Relaxed point defects in CuRu15Ti16 (Fm-3m)

Each is one defect in a periodic cell, named by the atoms that it adds and removes. Nearby atoms may have rearranged, and its site needn't be the most stable one. Unless it was free, the lattice is the bulk crystal's, which may come from another functional.

Ru in place of one Cu atom (CuRu31Ti32), relaxed in r2SCAN:
64
Lattice="6.1326 -6.1326 -6.1326 6.1326 6.1326 -6.1326 6.1326 6.1326 6.1326" pbc="T T T"
Ti 9.202 0.001 -9.197
Ru 7.67 -1.529 -7.667
Ru 7.67 1.535 -7.664
Ru 10.733 1.535 -7.662
Ti 6.138 -3.066 -6.129
Ti 6.136 0.002 -6.132
Ti 9.203 0.003 -6.132
Ti 6.136 3.068 -6.132
Ti 9.204 3.068 -6.132
Ti 12.269 3.069 -6.131
Ru 4.614 -4.598 -4.598
Ru 4.601 -1.529 -4.598
Ru 7.669 -1.541 -4.598
Ru 4.603 1.535 -4.598
Ru 7.67 1.535 -4.598
Ru 10.736 1.535 -4.598
Ru 4.601 4.599 -4.598
Ru 7.669 4.612 -4.598
Ru 10.738 4.599 -4.598
Ru 13.802 4.602 -4.598
Ti 3.07 -3.063 -3.064
Ti 6.138 -3.066 -3.067
Ti 3.071 0.001 -3.065
Ti 6.136 0.002 -3.064
Ti 9.203 0.003 -3.064
Ti 3.071 3.069 -3.065
Ti 6.136 3.068 -3.064
Ti 9.204 3.068 -3.064
Ti 12.268 3.069 -3.065
Ti 6.139 6.137 -3.067
Ti 9.201 6.136 -3.066
Ti 12.269 6.134 -3.064
Ru 1.537 -1.534 -1.534
Ru 4.603 -1.531 -1.532
Ru 7.67 -1.528 -1.529
Ru 1.537 1.535 -1.521
Ru 4.606 1.535 -1.534
Ru 7.67 1.535 -1.532
Ru 10.733 1.535 -1.534
Ru 4.603 4.602 -1.532
Ru 7.67 4.599 -1.529
Ru 10.736 4.602 -1.532
Ru 7.669 7.668 -1.542
Ru 10.738 7.668 -1.529
Ti 0.006 0.004 0.004
Ti 3.069 0.004 0.003
Ti 6.137 0.002 0.001
Ti 9.203 0.001 0.001
Ti 3.069 3.067 0.003
Ti 6.137 3.069 0.001
Ti 9.202 3.069 0.001
Ti 6.136 6.134 0.001
Ti 9.203 6.134 0.002
Ti 9.203 9.202 0.002
Cu 1.539 1.536 1.535
Ru 4.593 1.535 1.534
Ru 7.669 1.536 1.535
Ru 4.606 4.604 1.535
Ru 7.67 4.602 1.535
Ru 7.67 7.668 1.534
Ti 3.069 3.067 3.067
Ti 6.137 3.069 3.068
Ti 6.136 6.134 3.068
Ru 4.603 4.602 4.601

One Cu vacancy (CuRu30Ti32), relaxed in r2SCAN:
63
Lattice="6.1326 -6.1326 -6.1326 6.1326 6.1326 -6.1326 6.1326 6.1326 6.1326" pbc="T T T"
Ru 10.746 1.531 -10.732
Ti 9.2 0.003 -9.196
Ti 9.199 3.065 -9.194
Ti 12.256 3.063 -9.189
Ru 7.666 1.535 -7.663
Ru 10.732 1.532 -7.666
Ru 10.729 4.6 -7.663
Ru 13.798 4.599 -7.663
Ti 9.201 0.003 -6.135
Ti 12.262 0.003 -6.134
Ti 6.173 3.107 -6.092
Ti 9.159 3.107 -6.092
Ti 12.26 3.065 -6.133
Ti 6.16 6.094 -6.105
Ti 9.171 6.094 -6.105
Cu 7.666 -4.567 -4.599
Ru 7.666 -1.565 -4.599
Ru 4.602 1.535 -4.599
Ru 7.666 1.52 -4.599
Ru 10.729 1.535 -4.599
Ru 10.735 4.601 -4.599
Ru 13.798 4.599 -4.599
Ru 16.862 4.601 -4.599
Ru 10.719 7.664 -4.599
Ti 3.069 0.003 -3.065
Ti 6.13 0.003 -3.064
Ti 9.201 0.003 -3.064
Ti 12.262 0.003 -3.065
Ti 3.072 3.065 -3.066
Ti 6.173 3.107 -3.107
Ti 9.159 3.107 -3.107
Ti 12.26 3.065 -3.066
Ti 6.16 6.094 -3.094
Ti 9.171 6.094 -3.094
Ti 12.264 6.135 -3.063
Ti 9.209 9.196 -3.057
Ti 12.265 9.197 -3.061
Ru 1.533 1.531 -1.52
Ru 4.6 1.532 -1.533
Ru 7.666 1.535 -1.536
Ru 10.732 1.532 -1.533
Ru 4.603 4.6 -1.536
Ru 7.666 4.601 -1.53
Ru 10.729 4.6 -1.536
Ru 13.798 4.599 -1.536
Ru 7.666 7.664 -1.547
Ru 10.732 7.665 -1.533
Ru 10.735 10.733 -1.53
Ti 6.131 0.003 -0.003
Ti 9.2 0.003 -0.003
Ti 3.076 3.063 -0.01
Ti 6.133 3.065 -0.005
Ti 9.199 3.065 -0.005
Ti 12.256 3.063 -0.01
Ti 9.202 6.135 -0.002
Ti 12.263 6.135 -0.002
Ti 9.204 9.197 0
Ru 7.666 1.533 1.533
Ru 4.602 4.599 1.533
Ru 7.666 4.599 1.533
Ru 10.73 4.599 1.533
Ru 7.666 7.666 1.533
Ru 7.666 4.601 4.597
